Relaxed structures from a DFT study of an O vacancy in amorphous In-Ga oxide (In:Ga = 2:1)

They can include metastable forms and reference structures, such as a clean host or a free molecule. Learned potentials proposed many of the starting structures, and made any amorphous part.

A periodic cell (Ga24In48O107, charge +2), relaxed in r2SCAN:
179
Lattice="13.109 0 0 0 13.109 0 0 0 13.109" pbc="T T T"
In 10.389 1.096 0.104
O 5.642 6.661 0.058
In 3.984 10.357 0.106
O 11.347 11.953 0.064
O 6.2 0.962 0.159
O 1.714 9.802 0.247
In 0.315 11.409 0.395
O 8.751 12.678 0.478
In 4.15 0.984 0.593
O 0.795 5.152 0.739
O 8.738 2.146 0.808
O 4.129 3.122 0.799
O 7.028 4.202 0.759
Ga 10.713 9.301 0.78
O 3.372 12.192 0.88
O 11.408 7.532 1.006
O 0.995 1.932 1.071
In 7.069 9.714 1.109
O 10.907 4.698 1.18
In 0.73 8.102 1.282
In 12.794 3.617 1.5
O 12.328 9.908 1.499
In 2.648 4.842 1.656
O 9.262 10.005 1.716
In 8.96 3.925 1.761
O 4.839 9.489 1.787
In 7.348 0.541 1.887
Ga 5.622 3.773 1.889
O 8.724 6.001 1.93
In 4.802 7.365 1.867
O 2.633 7.062 1.963
O 6.515 11.657 2.031
In 10.05 11.986 2.05
O 11.18 0.656 2.177
Ga 10.564 6.423 2.215
O 0.863 12.153 2.297
O 4.552 5.216 2.43
O 6.772 7.935 2.435
Ga 2.698 12.41 2.596
In 0.113 0.988 2.726
O 3.623 0.91 2.807
O 6.263 2.291 2.942
O 1.464 3.901 3.197
O 12.08 2.858 3.322
O 0.731 8.517 3.256
O 8.785 0.13 3.419
Ga 7.72 6.75 3.442
O 9.62 7.834 3.38
In 5.467 10.764 3.611
O 9.232 3.351 3.672
O 6.68 5.071 3.674
Ga 9.314 9.665 3.737
In 12.691 10.15 3.662
O 11.478 6.038 3.796
O 10.757 10.903 3.754
O 3.348 11.172 3.775
In 10.335 1.658 4.034
In 2.303 7.417 4.01
O 7.662 10.406 4.203
Ga 4.885 5.31 4.432
O 1.15 1.047 4.486
In 4.88 1.303 4.464
In 12.779 4.557 4.461
O 4.312 7.102 4.477
Ga 2.184 2.71 4.64
In 7.45 3.36 4.631
O 3.877 3.74 4.667
O 5.821 12.564 4.943
O 0.63 11.402 4.966
In 10.638 7.44 5.212
In 7.96 12.38 5.232
O 1.182 6.205 5.277
O 7.623 7.109 5.257
Ga 2.345 10.774 5.266
O 12.186 8.878 5.509
O 5.291 9.755 5.544
O 11.606 0.964 5.571
O 2.434 8.937 5.567
O 9.498 9.244 5.649
Ga 0.072 12.99 5.816
O 8.876 1.491 5.88
O 3.352 1.714 5.936
O 6.129 2.343 5.869
O 0.986 3.542 5.867
In 7.4 9.188 6.018
O 11.447 3.952 6.084
O 5.324 5.344 6.292
O 8.03 4.424 6.375
O 9.656 11.983 6.376
In 4.378 8.091 6.498
In 0.763 8.061 6.621
In 11.022 10.412 6.603
Ga 6.997 6 6.716
O 2.98 11.636 6.74
In 4.405 3.428 6.906
Ga 1.34 5.073 6.876
Ga 10.182 0.513 6.967
O 9.941 6.741 6.99
O 7.207 11.167 7.029
In 5.134 11.516 6.952
In 12.559 2.523 7.093
In 9.922 4.628 7.221
O 12.213 12.015 7.205
O 0.789 0.877 7.278
O 6.407 7.863 7.388
In 7.562 2.292 7.48
In 2.845 0.522 7.639
O 0.157 6.335 7.584
O 2.943 4.813 7.719
O 0.663 9.727 7.798
O 4.921 0.253 7.998
O 2.999 7.622 7.978
O 11.193 1.367 8.314
O 8.602 0.529 8.372
O 10.687 9.315 8.37
O 5.864 3.107 8.51
O 0.429 3.827 8.518
O 4.498 10.097 8.471
O 8.937 3.363 8.705
O 7.083 5.768 8.703
Ga 10.354 7.484 8.661
In 2.461 10.297 8.701
O 3.179 2.233 8.915
In 7.894 11.737 8.936
Ga 3.047 6.125 9.041
In 12.884 12.967 9
O 10.667 5.45 9.06
Ga 6.967 7.703 9.184
O 1.992 12.349 9.296
In 12.753 5.603 9.452
In 12.501 9.551 9.472
O 7.392 9.688 9.521
Ga 1.581 2.822 9.575
Ga 6.014 4.526 9.768
O 8.823 7.475 9.8
In 5.148 1.191 9.871
In 9.614 1.742 9.916
O 11.869 7.577 9.926
O 0.402 1.506 10.116
In 8.952 5.123 10.187
O 4.421 5.509 10.22
O 1.606 6.056 10.218
O 12.029 11.442 10.165
O 6.212 12.277 10.17
O 1.297 9.554 10.328
In 5.422 10.166 10.398
O 5.696 7.953 10.487
O 9.009 11.387 10.892
O 7.755 1.275 10.956
O 5.467 2.993 11.046
In 8.754 9.244 11.106
Ga 2.587 12.517 11.081
O 10.753 0.609 11.223
O 7.185 4.918 11.249
O 3.586 10.972 11.228
O 9.604 3.382 11.401
O 1.721 3.452 11.388
Ga 10.752 11.865 11.393
O 3.665 0.883 11.528
O 12.381 5.209 11.556
Ga 4.631 6.892 11.658
Ga 1.874 8.741 11.78
In 3.749 3.711 11.851
Ga 1.26 5.534 12.038
In 11.498 7.196 11.969
O 10.735 9.248 12.027
In 7.259 12.534 12.022
O 9.742 5.941 12.11
O 3.608 8.358 12.125
O 1.068 12.735 12.119
In 0.519 1.679 12.164
In 7.333 2.813 12.253
Ga 10.908 4.293 12.355
O 0.627 7.451 12.398
O 6.186 10.628 12.449
O 3.126 5.547 12.61
O 11.843 2.664 12.885
O 8.083 8.388 12.859
In 7.691 6.324 13.023

A periodic cell (Ga24In48O107, charge +2), relaxed in HSE06:
179
Lattice="13.109 0 0 0 13.109 0 0 0 13.109" pbc="T T T"
O 5.648 6.622 0.01
In 10.372 1.104 0.1
In 3.998 10.358 0.09
O 11.355 11.916 0.061
O 6.22 0.949 0.169
O 1.721 9.804 0.24
In 0.321 11.407 0.407
O 8.763 12.69 0.492
In 4.18 0.961 0.579
O 8.741 2.164 0.791
O 4.148 3.077 0.794
O 7.021 4.195 0.762
O 0.749 5.167 0.783
Ga 10.729 9.31 0.787
O 3.409 12.183 0.879
O 11.389 7.533 1.011
O 0.962 1.949 1.072
In 7.058 9.719 1.097
O 10.882 4.691 1.175
In 0.75 8.124 1.288
In 12.765 3.614 1.496
O 12.349 9.899 1.51
In 2.615 4.855 1.679
O 4.856 9.472 1.744
O 9.265 10.006 1.708
In 8.946 3.924 1.763
In 4.793 7.349 1.793
In 7.356 0.528 1.891
Ga 5.607 3.755 1.881
O 8.72 5.994 1.94
O 2.643 7.072 1.983
O 6.524 11.641 2.043
In 10.057 11.985 2.042
O 11.183 0.65 2.171
Ga 10.558 6.421 2.222
O 0.892 12.191 2.27
O 4.541 5.205 2.418
O 6.75 7.903 2.399
Ga 2.72 12.404 2.583
In 0.117 0.996 2.721
O 3.654 0.887 2.808
O 6.262 2.29 2.947
O 1.458 3.907 3.218
O 12.065 2.864 3.315
O 0.735 8.512 3.258
O 8.787 0.116 3.418
Ga 7.697 6.751 3.438
O 9.61 7.838 3.383
In 5.47 10.773 3.616
O 9.205 3.309 3.657
O 6.669 5.075 3.683
Ga 9.307 9.668 3.729
In 12.676 10.119 3.685
O 10.757 10.889 3.732
O 11.455 6.029 3.811
O 3.356 11.155 3.76
In 10.33 1.642 4.022
In 2.302 7.422 4.021
O 7.66 10.405 4.209
Ga 4.88 5.318 4.427
O 1.128 1.07 4.486
In 4.888 1.301 4.465
In 12.755 4.543 4.468
O 4.287 7.092 4.516
In 7.442 3.375 4.633
Ga 2.174 2.725 4.653
O 3.862 3.764 4.684
O 0.633 11.407 4.931
O 5.83 12.57 4.939
In 10.612 7.449 5.208
In 7.962 12.38 5.235
O 1.17 6.224 5.285
O 7.622 7.121 5.251
Ga 2.344 10.773 5.253
O 12.167 8.877 5.511
O 5.288 9.757 5.544
O 11.586 0.958 5.563
O 2.42 8.939 5.573
O 9.489 9.255 5.648
Ga 0.057 12.99 5.801
O 8.856 1.48 5.883
O 3.358 1.728 5.928
O 6.133 2.354 5.866
O 0.975 3.559 5.879
In 7.394 9.202 6.012
O 11.454 3.948 6.111
O 5.34 5.343 6.285
O 8.045 4.437 6.367
O 9.649 11.989 6.393
In 4.381 8.085 6.49
In 0.741 8.065 6.607
In 11.004 10.414 6.614
Ga 7.002 6.006 6.711
O 2.985 11.644 6.714
In 4.419 3.448 6.88
Ga 1.362 5.09 6.865
In 5.128 11.521 6.949
Ga 10.166 0.53 6.961
O 9.976 6.737 6.989
O 7.196 11.185 7.027
In 12.565 2.526 7.115
In 9.927 4.636 7.226
O 12.231 11.992 7.186
O 0.778 0.87 7.268
O 6.418 7.881 7.375
In 7.562 2.308 7.481
In 2.832 0.518 7.613
O 0.217 6.345 7.622
O 2.948 4.804 7.73
O 0.686 9.701 7.81
O 4.892 0.246 7.997
O 3.056 7.616 7.998
O 11.193 1.354 8.305
O 8.595 0.55 8.383
O 10.733 9.295 8.356
O 5.854 3.123 8.5
O 4.495 10.143 8.484
O 0.413 3.809 8.552
O 8.947 3.365 8.69
O 7.079 5.787 8.703
Ga 10.367 7.479 8.669
In 2.466 10.287 8.705
O 3.148 2.191 8.926
In 7.887 11.768 8.931
In 12.886 12.947 8.982
O 10.67 5.465 9.064
Ga 3.039 6.119 9.052
Ga 6.989 7.73 9.161
O 1.988 12.328 9.29
In 12.764 5.601 9.465
In 12.521 9.539 9.474
O 7.413 9.729 9.513
Ga 1.561 2.789 9.597
Ga 6.012 4.533 9.764
O 8.827 7.502 9.789
In 5.061 1.207 9.851
In 9.629 1.75 9.919
O 11.876 7.575 9.945
O 0.387 1.465 10.127
In 8.961 5.12 10.188
O 4.434 5.548 10.24
O 1.611 6.025 10.247
O 12.03 11.43 10.153
O 6.228 12.323 10.168
O 1.312 9.527 10.326
In 5.448 10.228 10.381
O 5.729 8.02 10.461
O 9.021 11.391 10.895
O 7.823 1.288 11.008
O 5.434 2.988 11.037
In 8.742 9.259 11.111
Ga 2.578 12.495 11.078
O 10.753 0.607 11.236
O 7.198 4.883 11.233
O 3.592 10.954 11.227
O 1.729 3.396 11.399
O 9.649 3.403 11.359
Ga 10.764 11.867 11.39
O 3.677 0.837 11.526
O 12.378 5.224 11.57
Ga 4.704 6.951 11.596
Ga 1.883 8.73 11.786
In 3.739 3.714 11.883
In 11.485 7.198 11.98
O 10.711 9.226 12.04
In 7.285 12.556 12.014
Ga 1.24 5.542 12.08
O 9.727 5.949 12.111
O 3.608 8.321 12.142
O 1.08 12.73 12.14
In 0.509 1.664 12.171
In 7.309 2.814 12.255
Ga 10.911 4.294 12.355
O 0.629 7.458 12.422
O 6.203 10.661 12.436
O 3.067 5.481 12.681
O 8.034 8.393 12.838
O 11.835 2.659 12.884
In 7.704 6.328 13.033

A periodic cell (Ga24In48O107, charge +2), relaxed in r2SCAN:
179
Lattice="13.109 0 0 0 13.109 0 0 0 13.109" pbc="T T T"
In 10.322 1.183 0.107
O 5.643 6.648 0.06
In 4.001 10.36 0.112
O 11.296 11.584 0.077
O 6.196 0.966 0.166
O 1.764 9.781 0.275
In 0.358 11.371 0.429
O 8.779 12.715 0.487
In 4.143 0.995 0.593
Ga 10.821 9.489 0.689
O 4.141 3.131 0.801
O 7.032 4.223 0.766
O 0.803 5.185 0.759
O 8.698 2.183 0.87
O 3.387 12.196 0.887
O 11.409 7.6 0.983
O 1.018 1.958 1.063
In 7.1 9.715 1.105
O 10.92 4.729 1.188
In 0.733 8.07 1.305
In 12.807 3.64 1.509
O 12.441 9.861 1.565
In 2.663 4.844 1.658
O 9.3 10.006 1.696
In 8.971 3.971 1.79
O 4.866 9.498 1.788
In 7.349 0.558 1.899
Ga 5.636 3.78 1.898
O 8.734 6.035 1.92
In 4.818 7.372 1.869
O 2.663 7.064 1.971
O 6.551 11.663 2.031
O 11.199 0.643 2.094
In 10.037 11.998 2.067
Ga 10.576 6.495 2.199
O 0.89 12.188 2.289
O 4.564 5.216 2.442
O 6.781 7.944 2.448
Ga 2.716 12.417 2.604
In 0.124 0.999 2.705
O 3.628 0.921 2.813
O 6.269 2.293 2.952
O 1.463 3.902 3.198
O 12.08 2.847 3.317
O 0.708 8.417 3.301
O 8.806 0.146 3.432
Ga 7.732 6.755 3.447
O 9.621 7.834 3.394
In 5.488 10.761 3.604
O 9.243 3.356 3.692
O 6.7 5.065 3.675
Ga 9.331 9.664 3.723
In 12.689 10.073 3.712
O 11.474 6.041 3.788
O 10.774 10.896 3.753
O 3.367 11.171 3.776
In 10.346 1.663 4.036
In 2.324 7.387 4.026
O 7.68 10.407 4.202
Ga 4.9 5.305 4.435
O 1.143 1.042 4.482
In 4.889 1.298 4.467
In 12.776 4.561 4.466
O 4.333 7.097 4.494
Ga 2.185 2.704 4.637
In 7.459 3.353 4.647
O 3.878 3.74 4.671
O 0.642 11.383 4.948
O 5.833 12.559 4.935
In 10.629 7.423 5.225
In 7.969 12.377 5.242
O 1.199 6.181 5.294
O 7.638 7.1 5.265
Ga 2.356 10.759 5.259
O 12.184 8.853 5.545
O 5.303 9.75 5.543
O 11.601 0.952 5.575
O 2.442 8.926 5.575
O 9.506 9.24 5.65
Ga 0.072 12.972 5.8
O 8.876 1.482 5.9
O 3.353 1.708 5.93
O 6.137 2.33 5.878
O 0.983 3.528 5.867
In 7.412 9.185 6.018
O 11.445 3.933 6.083
O 5.34 5.328 6.293
O 8.036 4.407 6.395
O 9.656 11.973 6.396
In 4.387 8.092 6.509
In 0.777 8.039 6.638
In 11.017 10.395 6.63
Ga 7.008 5.991 6.722
O 2.976 11.619 6.74
In 4.417 3.42 6.897
Ga 1.351 5.051 6.883
Ga 10.182 0.504 6.98
O 9.941 6.72 7.003
O 7.206 11.168 7.034
In 5.133 11.501 6.95
In 12.566 2.508 7.092
In 9.929 4.607 7.236
O 12.227 11.995 7.191
O 0.786 0.859 7.27
O 6.415 7.856 7.388
In 7.57 2.278 7.503
In 2.836 0.506 7.621
O 0.162 6.307 7.589
O 2.952 4.786 7.731
O 0.66 9.696 7.826
O 4.909 0.239 7.984
O 3.005 7.6 7.98
O 11.205 1.344 8.331
O 8.618 0.525 8.403
O 10.677 9.299 8.392
O 5.86 3.087 8.514
O 0.432 3.804 8.524
O 4.492 10.087 8.478
O 8.953 3.336 8.73
O 7.079 5.752 8.706
Ga 10.358 7.463 8.673
In 2.454 10.286 8.716
O 3.172 2.2 8.926
In 7.886 11.74 8.947
Ga 3.055 6.106 9.046
In 12.893 12.943 8.995
O 10.674 5.426 9.071
Ga 6.969 7.687 9.183
O 1.985 12.339 9.301
In 12.761 5.586 9.46
In 12.492 9.53 9.503
O 7.383 9.691 9.519
Ga 1.579 2.801 9.59
Ga 6.019 4.506 9.765
O 8.816 7.457 9.796
In 5.073 1.175 9.863
In 9.667 1.714 9.949
O 11.878 7.547 9.924
O 0.401 1.484 10.126
O 11.995 11.436 10.138
In 8.96 5.091 10.197
O 4.428 5.485 10.23
O 1.615 6.047 10.221
O 6.205 12.309 10.178
O 1.287 9.579 10.365
In 5.422 10.163 10.403
O 5.697 7.942 10.48
O 8.998 11.387 10.9
O 7.872 1.255 11.049
O 5.462 2.952 11.048
In 8.752 9.233 11.089
Ga 2.557 12.502 11.097
O 7.189 4.877 11.247
O 3.588 10.977 11.235
O 10.827 0.573 11.31
O 1.721 3.445 11.392
O 9.648 3.357 11.422
Ga 10.75 11.826 11.412
O 3.621 0.879 11.542
O 12.394 5.213 11.569
Ga 4.64 6.886 11.658
In 3.749 3.711 11.849
Ga 1.889 8.741 11.797
O 10.738 9.204 11.948
Ga 1.264 5.549 12.048
In 11.493 7.191 11.982
In 7.266 12.533 12.034
O 9.735 5.928 12.109
O 3.63 8.361 12.109
O 1.025 12.711 12.13
In 0.503 1.67 12.172
In 7.311 2.806 12.272
Ga 10.922 4.307 12.372
O 0.643 7.454 12.403
O 6.191 10.639 12.449
O 3.129 5.545 12.615
O 8.045 8.387 12.828
O 11.85 2.681 12.91
In 7.694 6.325 13.021

A periodic cell (Ga24In48O107, charge +2), relaxed in HSE06:
179
Lattice="13.109 0 0 0 13.109 0 0 0 13.109" pbc="T T T"
O 5.65 6.605 0.002
In 10.309 1.191 0.103
In 4.015 10.361 0.092
O 11.313 11.555 0.072
O 6.221 0.95 0.17
O 1.772 9.781 0.266
In 0.368 11.366 0.438
O 8.792 12.723 0.499
In 4.179 0.965 0.579
Ga 10.827 9.494 0.694
O 8.698 2.197 0.847
O 4.164 3.078 0.801
O 7.021 4.216 0.77
O 0.736 5.219 0.826
O 3.422 12.184 0.881
O 11.387 7.602 0.989
O 0.978 1.978 1.068
In 7.087 9.72 1.094
O 10.887 4.716 1.182
In 0.75 8.087 1.315
In 12.77 3.637 1.506
O 12.455 9.855 1.57
In 2.619 4.858 1.692
O 4.885 9.481 1.741
O 9.298 10.012 1.689
In 8.951 3.965 1.793
In 4.804 7.353 1.778
In 7.358 0.547 1.902
Ga 5.617 3.764 1.895
O 8.727 6.024 1.932
O 2.672 7.077 1.997
O 6.554 11.652 2.04
O 11.201 0.639 2.092
In 10.044 11.998 2.063
Ga 10.568 6.492 2.206
O 0.916 12.222 2.263
O 4.547 5.21 2.432
O 6.752 7.902 2.404
Ga 2.737 12.408 2.589
In 0.127 1.008 2.704
O 3.663 0.891 2.813
O 6.27 2.289 2.956
O 1.454 3.905 3.224
O 12.064 2.854 3.315
O 0.722 8.43 3.302
O 8.808 0.132 3.431
Ga 7.701 6.751 3.441
O 9.609 7.838 3.393
In 5.488 10.774 3.607
O 9.212 3.313 3.676
O 6.684 5.064 3.68
Ga 9.323 9.667 3.712
In 12.68 10.06 3.722
O 10.774 10.883 3.733
O 11.453 6.033 3.802
O 3.369 11.149 3.759
In 10.341 1.649 4.027
In 2.326 7.4 4.041
O 7.675 10.405 4.202
Ga 4.89 5.307 4.435
O 1.123 1.064 4.483
In 4.894 1.301 4.469
In 12.756 4.55 4.474
O 4.3 7.078 4.56
Ga 2.176 2.716 4.655
In 7.447 3.367 4.65
O 3.869 3.747 4.679
O 0.643 11.39 4.919
O 5.841 12.568 4.93
In 10.602 7.435 5.216
Ga 2.354 10.763 5.248
In 7.97 12.377 5.244
O 1.182 6.203 5.3
O 7.637 7.105 5.256
O 12.164 8.855 5.539
O 5.298 9.755 5.541
O 11.584 0.946 5.567
O 2.426 8.932 5.588
O 9.493 9.25 5.647
Ga 0.059 12.974 5.789
O 8.86 1.469 5.903
O 3.359 1.719 5.93
O 6.143 2.336 5.878
O 0.978 3.547 5.883
In 7.401 9.197 6.005
O 11.457 3.93 6.111
O 5.364 5.298 6.283
O 8.057 4.42 6.385
O 9.648 11.979 6.414
In 4.383 8.101 6.513
In 0.747 8.047 6.621
In 10.999 10.398 6.635
Ga 7.01 5.991 6.715
O 2.985 11.634 6.712
In 4.427 3.429 6.883
Ga 1.373 5.072 6.875
In 5.128 11.514 6.943
Ga 10.172 0.518 6.972
O 9.982 6.719 7
O 7.196 11.186 7.026
In 12.574 2.512 7.116
In 9.938 4.619 7.238
O 12.24 11.976 7.175
O 0.777 0.853 7.263
O 6.424 7.872 7.369
In 7.575 2.297 7.502
In 2.826 0.502 7.606
O 0.228 6.325 7.633
O 2.961 4.789 7.74
O 0.684 9.675 7.835
O 4.883 0.232 7.993
O 3.062 7.607 8.018
O 11.205 1.334 8.322
O 8.613 0.546 8.413
O 10.73 9.278 8.372
O 5.856 3.099 8.512
O 4.493 10.132 8.481
O 0.418 3.79 8.56
O 8.967 3.342 8.711
O 7.071 5.772 8.703
Ga 10.374 7.461 8.68
In 2.464 10.27 8.721
O 3.143 2.17 8.928
In 7.89 11.766 8.932
In 12.894 12.922 8.979
O 10.679 5.444 9.074
Ga 3.043 6.105 9.064
Ga 6.998 7.716 9.151
O 1.982 12.313 9.296
In 12.774 5.587 9.478
In 12.515 9.519 9.501
O 7.413 9.732 9.501
Ga 1.56 2.768 9.61
In 5.021 1.19 9.85
Ga 6.015 4.515 9.766
O 8.822 7.484 9.783
In 9.676 1.722 9.948
O 11.887 7.548 9.946
O 0.386 1.442 10.135
O 12.006 11.421 10.135
In 8.972 5.082 10.195
O 6.232 12.346 10.171
O 4.441 5.535 10.256
O 1.62 6.011 10.261
O 5.741 8.023 10.446
O 1.308 9.543 10.359
In 5.455 10.236 10.377
O 9.01 11.391 10.902
O 5.423 2.96 11.045
O 7.911 1.278 11.084
In 8.734 9.246 11.095
Ga 2.556 12.479 11.09
O 7.205 4.844 11.228
O 3.596 10.953 11.228
O 10.812 0.564 11.321
O 1.728 3.375 11.405
O 9.696 3.376 11.372
Ga 10.762 11.821 11.41
O 3.65 0.825 11.534
O 12.391 5.229 11.588
Ga 4.731 6.957 11.58
Ga 1.9 8.724 11.802
In 3.732 3.712 11.892
In 11.474 7.195 11.994
O 10.706 9.189 11.962
In 7.299 12.551 12.021
Ga 1.234 5.563 12.105
O 9.719 5.933 12.108
O 3.629 8.313 12.131
In 0.495 1.655 12.179
O 1.047 12.706 12.152
In 7.276 2.805 12.275
Ga 10.923 4.308 12.371
O 0.641 7.463 12.429
O 6.213 10.669 12.432
O 3.049 5.461 12.708
O 8.001 8.39 12.813
O 11.841 2.675 12.906
In 7.71 6.327 13.036

A periodic cell (Ga24In48O107), relaxed in r2SCAN:
179
Lattice="13.109 0 0 0 13.109 0 0 0 13.109" pbc="T T T"
In 10.469 1.097 0.113
O 5.692 6.713 0.053
O 6.334 0.937 0.181
O 1.605 9.854 0.233
In 3.71 10.251 0.226
In 0.311 11.454 0.454
O 8.911 12.647 0.531
In 4.301 0.93 0.617
O 0.916 5.134 0.702
O 8.797 2.156 0.817
O 4.248 3.072 0.807
O 7.127 4.271 0.801
Ga 10.605 9.347 0.794
O 11.39 7.655 0.917
O 10.846 4.725 1.038
O 3.509 12.176 0.972
O 1.053 2.175 1.08
In 7.106 9.707 1.165
In 0.554 7.28 1.449
In 12.703 3.783 1.52
In 2.746 4.654 1.67
O 4.879 9.448 1.723
O 11.956 10.334 1.671
In 9.037 3.956 1.772
In 7.481 0.475 1.897
Ga 5.731 3.747 1.923
In 4.818 7.31 1.876
O 9.226 10.044 1.859
O 2.667 6.885 2.002
O 6.51 11.644 2.035
O 8.877 6.044 2.131
In 10.313 11.937 2.105
O 11.297 0.695 2.203
Ga 10.694 6.544 2.25
O 0.955 12.35 2.245
O 4.63 5.145 2.453
O 6.784 7.899 2.464
Ga 2.753 12.469 2.637
In 0.236 1.166 2.718
O 12.419 6.008 2.739
O 3.688 0.962 2.836
O 6.346 2.274 2.973
O 0.833 8.618 3.009
O 1.598 3.867 3.269
O 8.89 0.081 3.434
O 12.133 2.972 3.374
Ga 7.661 6.656 3.448
O 10.177 7.951 3.457
O 9.307 3.323 3.664
O 6.718 5.019 3.717
In 12.638 10.018 3.708
In 5.502 10.786 3.655
Ga 9.398 9.674 3.805
O 3.392 11.202 3.797
In 10.413 1.634 3.988
In 2.346 7.545 3.968
O 10.772 10.974 4.025
O 7.705 10.427 4.237
In 12.917 4.818 4.387
O 4.38 7.147 4.361
O 1.158 1.094 4.543
In 4.918 1.321 4.51
Ga 4.952 5.357 4.48
In 7.551 3.317 4.657
Ga 2.169 2.771 4.761
O 3.871 3.909 4.864
O 0.633 11.422 4.886
O 5.857 12.59 4.953
O 7.8 7.175 5.181
O 1.306 6.291 5.291
Ga 2.333 10.814 5.269
In 8.016 12.409 5.263
O 11.201 5.506 5.371
In 10.456 7.418 5.495
O 12.186 8.828 5.533
O 2.452 8.978 5.532
O 11.567 0.966 5.597
O 5.302 9.726 5.574
O 9.491 9.285 5.724
O 8.835 1.473 5.842
Ga 0.105 13.06 5.806
O 6.13 2.429 5.889
O 0.858 3.644 5.881
O 3.365 1.774 5.953
In 7.415 9.267 6.053
O 5.491 5.628 6.322
O 8.165 4.409 6.377
In 4.544 7.892 6.448
In 11.09 10.482 6.533
In 0.793 8.1 6.582
O 9.617 11.981 6.615
O 2.982 11.698 6.733
Ga 7.329 6.1 6.783
In 4.457 3.533 6.941
Ga 1.361 5.106 6.922
Ga 10.146 0.572 6.989
O 7.176 11.234 7.016
In 5.115 11.548 6.979
In 10.224 4.571 7.078
In 12.368 2.675 7.169
O 9.399 6.765 7.224
O 12.357 12.001 7.164
O 0.766 1.016 7.302
O 6.555 7.919 7.417
In 7.603 2.434 7.492
O 0.248 6.414 7.625
In 2.842 0.586 7.678
O 3.006 4.917 7.702
O 0.763 9.742 7.795
O 4.924 0.312 8.012
O 3.157 7.715 7.99
O 10.812 9.261 8.251
O 8.525 0.652 8.357
O 11.188 1.233 8.394
O 5.889 3.216 8.512
O 0.495 3.919 8.549
O 4.551 10.238 8.578
O 8.993 3.429 8.729
Ga 10.254 7.538 8.736
In 2.524 10.274 8.736
O 7.146 5.83 8.786
O 3.204 2.304 8.935
In 7.968 11.791 8.875
O 10.724 5.572 9.007
Ga 3.102 6.214 9.043
In 12.923 13.02 8.969
Ga 7.023 7.794 9.243
O 2.079 12.365 9.348
In 12.561 9.577 9.427
In 12.782 5.696 9.475
O 7.43 9.768 9.498
Ga 1.589 2.85 9.574
Ga 6.043 4.603 9.803
In 5.289 1.2 9.89
In 9.62 1.781 9.9
O 8.82 7.599 9.971
O 11.881 7.658 9.969
In 8.966 5.16 10.093
O 12.127 11.47 10.128
O 0.435 1.533 10.151
O 4.47 5.598 10.21
O 1.665 6.14 10.221
O 6.293 12.338 10.186
O 1.347 9.522 10.356
In 5.508 10.271 10.461
O 5.742 8.045 10.567
O 9.109 11.505 10.776
O 7.753 1.337 10.94
O 5.549 3.033 11.044
Ga 2.679 12.565 11.129
O 10.744 0.674 11.194
O 7.235 4.955 11.281
In 8.602 9.423 11.275
Ga 10.845 11.924 11.331
O 9.589 3.408 11.386
O 1.75 3.495 11.388
O 3.759 11.066 11.397
O 12.41 5.221 11.537
O 3.762 0.96 11.56
Ga 4.629 6.924 11.681
In 3.792 3.608 11.852
In 11.429 7.281 11.938
Ga 1.743 8.69 11.876
Ga 1.346 5.479 11.984
O 9.762 5.96 12.037
O 10.68 9.428 12.049
In 7.463 12.585 11.997
In 0.559 1.717 12.208
O 3.515 8.32 12.181
O 1.213 12.811 12.221
In 7.438 2.878 12.259
Ga 10.925 4.303 12.275
O 6.805 10.541 12.299
O 0.585 7.368 12.448
O 3.218 5.473 12.601
O 11.875 2.689 12.878
In 7.742 6.334 12.972
O 8.291 8.336 13.053
O 11.5 12.182 13.061
